Relaxed structures from a DFT study of CH2C(CH2)NH adsorbed on Si-terminated CoSi2(111)

They can include metastable forms and reference structures, such as a clean host or a free molecule. Learned potentials proposed many of the starting structures, and made any amorphous part.

A slab (C3Co36H5NSi72), relaxed in rev-vdW-DF2 with the first 54 atoms held:
117
Lattice="11.3475 0 0 -5.6737 9.8272 0 0 0 27.5" pbc="T T F"
Si 0 2.184 6
Si 3.783 2.184 6
Si 7.565 2.184 6
Si -1.891 5.46 6
Si 1.891 5.46 6
Si 5.674 5.46 6
Si -3.782 8.735 6
Si 0 8.735 6
Si 3.783 8.735 6
Co 1.891 1.092 6.772
Co 5.674 1.092 6.772
Co 9.456 1.092 6.772
Co 0 4.368 6.772
Co 3.783 4.368 6.772
Co 7.565 4.368 6.772
Co -1.891 7.643 6.772
Co 1.891 7.643 6.772
Co 5.674 7.643 6.772
Si 0 0 7.544
Si 3.783 0 7.544
Si 7.565 0 7.544
Si -1.891 3.276 7.544
Si 1.891 3.276 7.544
Si 5.674 3.276 7.544
Si -3.783 6.552 7.544
Si 0 6.552 7.544
Si 3.783 6.552 7.544
Si 1.891 1.092 9.088
Si 5.674 1.092 9.088
Si 9.456 1.092 9.088
Si 0 4.368 9.088
Si 3.783 4.368 9.088
Si 7.565 4.368 9.088
Si -1.891 7.643 9.088
Si 1.891 7.643 9.088
Si 5.674 7.643 9.088
Co 0 0 9.861
Co 3.783 0 9.861
Co 7.565 0 9.861
Co -1.891 3.276 9.861
Co 1.891 3.276 9.861
Co 5.674 3.276 9.861
Co -3.783 6.552 9.861
Co 0 6.552 9.861
Co 3.783 6.552 9.861
Si 0 2.184 10.633
Si 3.783 2.184 10.633
Si 7.565 2.184 10.633
Si -1.891 5.46 10.633
Si 1.891 5.46 10.633
Si 5.674 5.46 10.633
Si -3.782 8.735 10.633
Si 0 8.735 10.633
Si 3.783 8.735 10.633
Si -1.863 3.26 12.19
Si 1.925 3.26 12.196
Si 5.697 3.258 12.186
Si -3.762 6.53 12.194
Si 0.035 6.529 12.193
Si 3.809 6.524 12.186
Si -5.646 9.807 12.188
Si -1.863 9.821 12.19
Si 1.915 9.802 12.188
Co 0.024 2.166 12.937
Co 3.809 2.174 12.948
Co 7.591 2.162 12.93
Co -1.864 5.447 12.938
Co -3.751 8.725 12.932
Co 0.016 8.717 12.925
Co 3.806 8.713 12.942
Co 1.921 5.439 12.958
Co 5.692 5.434 12.964
Si 1.914 1.082 13.712
Si 5.696 1.079 13.703
Si 9.479 1.074 13.696
Si 7.585 4.349 13.687
Si 0.024 4.356 13.71
Si -1.872 7.631 13.712
Si 1.908 7.63 13.693
Si 5.695 7.628 13.678
Si 3.799 4.353 13.758
Si 7.62 2.143 15.226
Si 0.016 2.17 15.246
Si -3.755 8.733 15.243
Si 0.01 8.73 15.235
Si 3.818 2.169 15.255
Si 1.947 5.445 15.291
Si 5.666 5.439 15.287
Si -1.879 5.452 15.251
Si 3.795 8.726 15.267
Co 1.924 1.081 16.024
Co 5.699 1.088 16.008
Co 9.488 1.078 16.008
Co 7.574 4.341 15.978
Co 0.01 4.374 16.011
Co -1.877 7.637 16.023
Co 1.891 7.644 15.978
Co 5.697 7.643 15.954
Co 3.785 4.325 16.097
Si 7.566 6.545 16.648
Si 1.826 3.24 16.652
Si 5.772 3.217 16.72
Si -1.881 3.273 16.668
Si 0.005 6.56 16.678
Si -5.649 9.814 16.675
Si -1.864 9.815 16.688
Si 1.902 9.817 16.673
Si 3.775 6.604 16.753
N 4.653 3.932 17.96
H 4.083 3.25 18.475
C 3.913 6.178 18.647
C 4.945 5.117 18.749
H 2.909 5.811 18.925
H 4.157 7.066 19.248
H 6.878 4.453 19.334
C 6.132 5.247 19.363
H 6.365 6.147 19.931

A slab (C3Co36H5NSi72), relaxed in rev-vdW-DF2 with the first 54 atoms held:
117
Lattice="11.3475 0 0 -5.6737 9.8272 0 0 0 27.5" pbc="T T F"
Si 0 2.184 6
Si 3.783 2.184 6
Si 7.565 2.184 6
Si -1.891 5.46 6
Si 1.891 5.46 6
Si 5.674 5.46 6
Si -3.782 8.735 6
Si 0 8.735 6
Si 3.783 8.735 6
Co 1.891 1.092 6.772
Co 5.674 1.092 6.772
Co 9.456 1.092 6.772
Co 0 4.368 6.772
Co 3.783 4.368 6.772
Co 7.565 4.368 6.772
Co -1.891 7.643 6.772
Co 1.891 7.643 6.772
Co 5.674 7.643 6.772
Si 0 0 7.544
Si 3.783 0 7.544
Si 7.565 0 7.544
Si -1.891 3.276 7.544
Si 1.891 3.276 7.544
Si 5.674 3.276 7.544
Si -3.783 6.552 7.544
Si 0 6.552 7.544
Si 3.783 6.552 7.544
Si 1.891 1.092 9.088
Si 5.674 1.092 9.088
Si 9.456 1.092 9.088
Si 0 4.368 9.088
Si 3.783 4.368 9.088
Si 7.565 4.368 9.088
Si -1.891 7.643 9.088
Si 1.891 7.643 9.088
Si 5.674 7.643 9.088
Co 0 0 9.861
Co 3.783 0 9.861
Co 7.565 0 9.861
Co -1.891 3.276 9.861
Co 1.891 3.276 9.861
Co 5.674 3.276 9.861
Co -3.783 6.552 9.861
Co 0 6.552 9.861
Co 3.783 6.552 9.861
Si 0 2.184 10.633
Si 3.783 2.184 10.633
Si 7.565 2.184 10.633
Si -1.891 5.46 10.633
Si 1.891 5.46 10.633
Si 5.674 5.46 10.633
Si -3.782 8.735 10.633
Si 0 8.735 10.633
Si 3.783 8.735 10.633
Si -1.872 3.259 12.185
Si 1.908 3.252 12.182
Si 5.68 3.253 12.195
Si 0.024 6.537 12.189
Si 3.813 6.528 12.187
Si -3.744 6.559 12.194
Si -5.644 9.81 12.189
Si -1.874 9.823 12.184
Si 1.914 9.815 12.187
Co 0.01 2.167 12.93
Co 7.578 2.174 12.931
Co -1.862 5.44 12.934
Co 1.913 5.441 12.943
Co 5.716 5.451 12.924
Co 0.022 8.73 12.938
Co 3.805 8.712 12.932
Co 3.781 2.169 12.985
Co -3.758 8.744 12.983
Si 5.679 1.085 13.699
Si 9.462 1.072 13.685
Si 0.027 4.348 13.71
Si 3.811 4.366 13.679
Si 7.59 4.355 13.705
Si -1.87 7.634 13.682
Si 1.904 7.632 13.692
Si 5.698 7.636 13.711
Si 1.891 1.096 13.763
Si -0.049 2.165 15.207
Si 7.572 2.161 15.242
Si -1.845 5.423 15.244
Si 5.739 5.473 15.23
Si 3.76 8.689 15.224
Si 3.733 2.17 15.324
Si 1.915 5.455 15.255
Si 0.024 8.713 15.251
Si -3.761 8.78 15.315
Co 9.449 1.044 15.986
Co 5.654 1.081 15.99
Co 0.045 4.309 16.029
Co 7.61 4.349 16.014
Co 3.856 4.403 15.952
Co -1.869 7.609 15.958
Co 1.891 7.623 16.007
Co 5.706 7.64 16.022
Co 1.793 1.174 16.121
Si 5.711 3.276 16.625
Si 9.47 3.242 16.686
Si -3.756 6.533 16.665
Si -0.003 6.512 16.665
Si 3.808 6.556 16.656
Si 5.573 9.731 16.735
Si -1.858 9.772 16.726
Si 1.873 9.822 16.666
Si 2.014 3.442 16.809
N 0.815 0.973 17.943
H 0.209 1.801 18.077
C 2.128 1.263 18.265
C 3.118 0.18 18.526
C 2.364 2.705 18.597
H -3.048 9.073 18.833
H 3.405 2.9 18.882
H 3.885 0.473 19.253
H 1.691 3.078 19.386

A slab (C3Co36H5NSi72), relaxed in rev-vdW-DF2 with the first 54 atoms held:
117
Lattice="11.3475 0 0 -5.6737 9.8272 0 0 0 27.5" pbc="T T F"
Si 0 2.184 6
Si 3.783 2.184 6
Si 7.565 2.184 6
Si -1.891 5.46 6
Si 1.891 5.46 6
Si 5.674 5.46 6
Si -3.782 8.735 6
Si 0 8.735 6
Si 3.783 8.735 6
Co 1.891 1.092 6.772
Co 5.674 1.092 6.772
Co 9.456 1.092 6.772
Co 0 4.368 6.772
Co 3.783 4.368 6.772
Co 7.565 4.368 6.772
Co -1.891 7.643 6.772
Co 1.891 7.643 6.772
Co 5.674 7.643 6.772
Si 0 0 7.544
Si 3.783 0 7.544
Si 7.565 0 7.544
Si -1.891 3.276 7.544
Si 1.891 3.276 7.544
Si 5.674 3.276 7.544
Si -3.783 6.552 7.544
Si 0 6.552 7.544
Si 3.783 6.552 7.544
Si 1.891 1.092 9.088
Si 5.674 1.092 9.088
Si 9.456 1.092 9.088
Si 0 4.368 9.088
Si 3.783 4.368 9.088
Si 7.565 4.368 9.088
Si -1.891 7.643 9.088
Si 1.891 7.643 9.088
Si 5.674 7.643 9.088
Co 0 0 9.861
Co 3.783 0 9.861
Co 7.565 0 9.861
Co -1.891 3.276 9.861
Co 1.891 3.276 9.861
Co 5.674 3.276 9.861
Co -3.783 6.552 9.861
Co 0 6.552 9.861
Co 3.783 6.552 9.861
Si 0 2.184 10.633
Si 3.783 2.184 10.633
Si 7.565 2.184 10.633
Si -1.891 5.46 10.633
Si 1.891 5.46 10.633
Si 5.674 5.46 10.633
Si -3.782 8.735 10.633
Si 0 8.735 10.633
Si 3.783 8.735 10.633
Si -1.869 3.263 12.189
Si 1.917 3.254 12.185
Si 5.708 3.272 12.192
Si -3.767 6.539 12.18
Si 0.019 6.54 12.187
Si 3.814 6.538 12.191
Si -5.654 9.806 12.185
Si -1.887 9.801 12.192
Si 1.926 9.813 12.19
Co 0.019 2.168 12.943
Co 3.813 2.166 12.927
Co 7.595 2.169 12.937
Co 1.909 5.441 12.926
Co -1.874 5.451 12.943
Co 0.019 8.73 12.923
Co 5.699 5.455 12.966
Co -3.785 8.71 12.98
Co 3.811 8.719 12.951
Si 1.909 1.078 13.678
Si 5.698 1.084 13.7
Si 9.482 1.075 13.719
Si 0.012 4.356 13.693
Si 3.799 4.357 13.684
Si 7.586 4.359 13.707
Si -1.879 7.637 13.679
Si 1.907 7.632 13.68
Si 5.681 7.629 13.774
Si 3.819 2.182 15.234
Si 7.604 2.172 15.248
Si 1.861 5.427 15.222
Si 0.022 8.744 15.228
Si 0.009 2.187 15.258
Si -1.872 5.445 15.257
Si 5.697 5.449 15.287
Si -3.832 8.693 15.311
Si 3.781 8.726 15.258
Co 1.92 1.095 15.954
Co 5.714 1.096 16.007
Co 9.484 1.062 16.033
Co -0.004 4.356 16.008
Co 3.779 4.36 15.981
Co 7.582 4.354 16.007
Co 1.881 7.625 15.971
Co -1.872 7.652 15.953
Co 5.613 7.609 16.15
Si 3.821 0.015 16.603
Si 3.707 6.51 16.596
Si 1.9 3.265 16.654
Si 5.675 3.274 16.668
Si 9.457 3.25 16.692
Si -3.693 6.522 16.747
Si 0 6.555 16.655
Si 1.9 9.807 16.688
Si 0.054 0.083 16.761
C 4.865 7.294 18.189
C 6.189 7.916 18.317
N -5.108 9.293 18.413
C -3.983 7.05 18.613
H 4.078 7.952 18.58
H 4.861 6.306 18.673
H -4.23 9.667 18.778
H -3.115 7.591 19.005
H 7.123 6.184 19.242

A slab (C3Co36H5NSi72), relaxed in rev-vdW-DF2 with the first 54 atoms held:
117
Lattice="11.3475 0 0 -5.6737 9.8272 0 0 0 27.5" pbc="T T F"
Si 0 2.184 6
Si 3.783 2.184 6
Si 7.565 2.184 6
Si -1.891 5.46 6
Si 1.891 5.46 6
Si 5.674 5.46 6
Si -3.782 8.735 6
Si 0 8.735 6
Si 3.783 8.735 6
Co 1.891 1.092 6.772
Co 5.674 1.092 6.772
Co 9.456 1.092 6.772
Co 0 4.368 6.772
Co 3.783 4.368 6.772
Co 7.565 4.368 6.772
Co -1.891 7.643 6.772
Co 1.891 7.643 6.772
Co 5.674 7.643 6.772
Si 0 0 7.544
Si 3.783 0 7.544
Si 7.565 0 7.544
Si -1.891 3.276 7.544
Si 1.891 3.276 7.544
Si 5.674 3.276 7.544
Si -3.783 6.552 7.544
Si 0 6.552 7.544
Si 3.783 6.552 7.544
Si 1.891 1.092 9.088
Si 5.674 1.092 9.088
Si 9.456 1.092 9.088
Si 0 4.368 9.088
Si 3.783 4.368 9.088
Si 7.565 4.368 9.088
Si -1.891 7.643 9.088
Si 1.891 7.643 9.088
Si 5.674 7.643 9.088
Co 0 0 9.861
Co 3.783 0 9.861
Co 7.565 0 9.861
Co -1.891 3.276 9.861
Co 1.891 3.276 9.861
Co 5.674 3.276 9.861
Co -3.783 6.552 9.861
Co 0 6.552 9.861
Co 3.783 6.552 9.861
Si 0 2.184 10.633
Si 3.783 2.184 10.633
Si 7.565 2.184 10.633
Si -1.891 5.46 10.633
Si 1.891 5.46 10.633
Si 5.674 5.46 10.633
Si -3.782 8.735 10.633
Si 0 8.735 10.633
Si 3.783 8.735 10.633
Si -1.876 3.268 12.17
Si 1.928 3.263 12.175
Si 5.701 3.272 12.195
Si -3.764 6.533 12.193
Si 0.029 6.541 12.189
Si 3.826 6.523 12.192
Si -5.647 9.8 12.174
Si -1.866 9.814 12.193
Si 1.914 9.811 12.19
Co 0.022 2.168 12.935
Co 7.582 2.179 12.948
Co 1.932 5.449 12.943
Co -1.878 5.452 12.944
Co -3.763 8.712 12.946
Co 3.807 8.701 12.937
Co 3.813 2.179 12.954
Co 5.705 5.446 12.958
Co 0.022 8.724 12.959
Si 1.908 1.081 13.634
Si 9.477 1.074 13.611
Si 0.022 4.355 13.607
Si 5.692 1.088 13.711
Si 3.806 4.361 13.733
Si 7.587 4.356 13.742
Si -1.881 7.633 13.71
Si 1.909 7.63 13.703
Si 5.693 7.633 13.737
Si 3.789 8.687 15.25
Si 0.014 2.18 15.259
Si 3.808 2.202 15.282
Si 7.565 2.199 15.274
Si -1.904 5.467 15.266
Si 1.936 5.453 15.268
Si 5.702 5.456 15.278
Si -3.783 8.717 15.271
Si 0.009 8.731 15.275
Co 0.009 4.402 15.842
Co 1.917 1.083 15.879
Co 9.44 1.055 15.852
Co 5.686 1.098 16.02
Co -1.895 7.639 16.021
Co 1.899 7.628 16.016
Co 3.801 4.369 16.051
Co 7.606 4.353 16.072
Co 5.685 7.66 16.064
Si 3.786 0.006 16.633
Si 0 6.539 16.631
Si 1.908 9.823 16.628
Si 11.286 0.046 16.716
Si -1.793 3.222 16.709
Si 1.852 3.282 16.72
Si 5.691 3.288 16.717
Si 7.558 6.545 16.723
Si 3.797 6.556 16.712
N 0.343 0.821 18.384
H 1.307 0.535 18.603
C 0.161 2.149 18.624
C -1.18 2.731 18.585
C 1.342 3.001 18.686
H 9.399 2.032 18.938
H 2.232 2.509 19.103
H -1.223 3.68 19.137
H 1.184 3.99 19.133

A slab (C3Co36H5NSi72), relaxed in rev-vdW-DF2 with the first 54 atoms held:
117
Lattice="11.3475 0 0 -5.6737 9.8272 0 0 0 27.5" pbc="T T F"
Si 0 2.184 6
Si 3.783 2.184 6
Si 7.565 2.184 6
Si -1.891 5.46 6
Si 1.891 5.46 6
Si 5.674 5.46 6
Si -3.782 8.735 6
Si 0 8.735 6
Si 3.783 8.735 6
Co 1.891 1.092 6.772
Co 5.674 1.092 6.772
Co 9.456 1.092 6.772
Co 0 4.368 6.772
Co 3.783 4.368 6.772
Co 7.565 4.368 6.772
Co -1.891 7.643 6.772
Co 1.891 7.643 6.772
Co 5.674 7.643 6.772
Si 0 0 7.544
Si 3.783 0 7.544
Si 7.565 0 7.544
Si -1.891 3.276 7.544
Si 1.891 3.276 7.544
Si 5.674 3.276 7.544
Si -3.783 6.552 7.544
Si 0 6.552 7.544
Si 3.783 6.552 7.544
Si 1.891 1.092 9.088
Si 5.674 1.092 9.088
Si 9.456 1.092 9.088
Si 0 4.368 9.088
Si 3.783 4.368 9.088
Si 7.565 4.368 9.088
Si -1.891 7.643 9.088
Si 1.891 7.643 9.088
Si 5.674 7.643 9.088
Co 0 0 9.861
Co 3.783 0 9.861
Co 7.565 0 9.861
Co -1.891 3.276 9.861
Co 1.891 3.276 9.861
Co 5.674 3.276 9.861
Co -3.783 6.552 9.861
Co 0 6.552 9.861
Co 3.783 6.552 9.861
Si 0 2.184 10.633
Si 3.783 2.184 10.633
Si 7.565 2.184 10.633
Si -1.891 5.46 10.633
Si 1.891 5.46 10.633
Si 5.674 5.46 10.633
Si -3.782 8.735 10.633
Si 0 8.735 10.633
Si 3.783 8.735 10.633
Si -1.862 3.251 12.175
Si 1.915 3.261 12.193
Si 5.697 3.257 12.189
Si -3.768 6.542 12.17
Si 0.037 6.543 12.174
Si 3.808 6.545 12.193
Si -5.657 9.806 12.195
Si -1.866 9.815 12.19
Si 1.937 9.803 12.192
Co 7.594 2.154 12.943
Co -1.866 5.449 12.935
Co 1.921 5.455 12.946
Co 5.687 5.452 12.944
Co -3.77 8.723 12.948
Co 0.042 8.732 12.937
Co 0.02 2.16 12.954
Co 3.803 2.171 12.959
Co 3.81 8.715 12.958
Si 0.018 4.359 13.634
Si 7.587 4.355 13.607
Si -1.865 7.635 13.61
Si 1.904 1.079 13.711
Si 5.694 1.084 13.703
Si 9.474 1.075 13.733
Si 3.797 4.364 13.71
Si 1.91 7.633 13.737
Si 5.694 7.631 13.743
Si 0.045 8.754 15.25
Si 7.593 2.149 15.268
Si -0.003 2.153 15.282
Si 3.79 2.179 15.275
Si -1.882 5.449 15.259
Si 1.907 5.469 15.271
Si 5.661 5.468 15.266
Si -3.796 8.728 15.275
Si 3.8 8.713 15.278
Co 7.539 4.343 15.843
Co 0.021 4.351 15.879
Co -1.868 7.677 15.851
Co 1.891 1.079 16.02
Co 5.691 1.093 16.016
Co 3.784 4.373 16.022
Co 9.464 1.076 16.052
Co 1.883 7.626 16.064
Co 5.706 7.615 16.072
Si 1.888 3.27 16.633
Si 5.684 3.282 16.631
Si -1.88 9.816 16.627
Si 9.431 3.307 16.721
Si -3.687 6.494 16.709
Si -0.07 6.583 16.716
Si 3.784 6.561 16.723
Si 1.894 9.813 16.712
Si 5.672 9.807 16.717
N -0.539 5.846 18.384
H 0.191 5.155 18.606
C -1.779 5.34 18.624
C -2.954 6.21 18.585
C -1.927 3.891 18.688
H -2.734 7.226 18.937
H -1.055 3.366 19.104
H 8.485 3.533 19.135
H 7.55 5.772 19.136
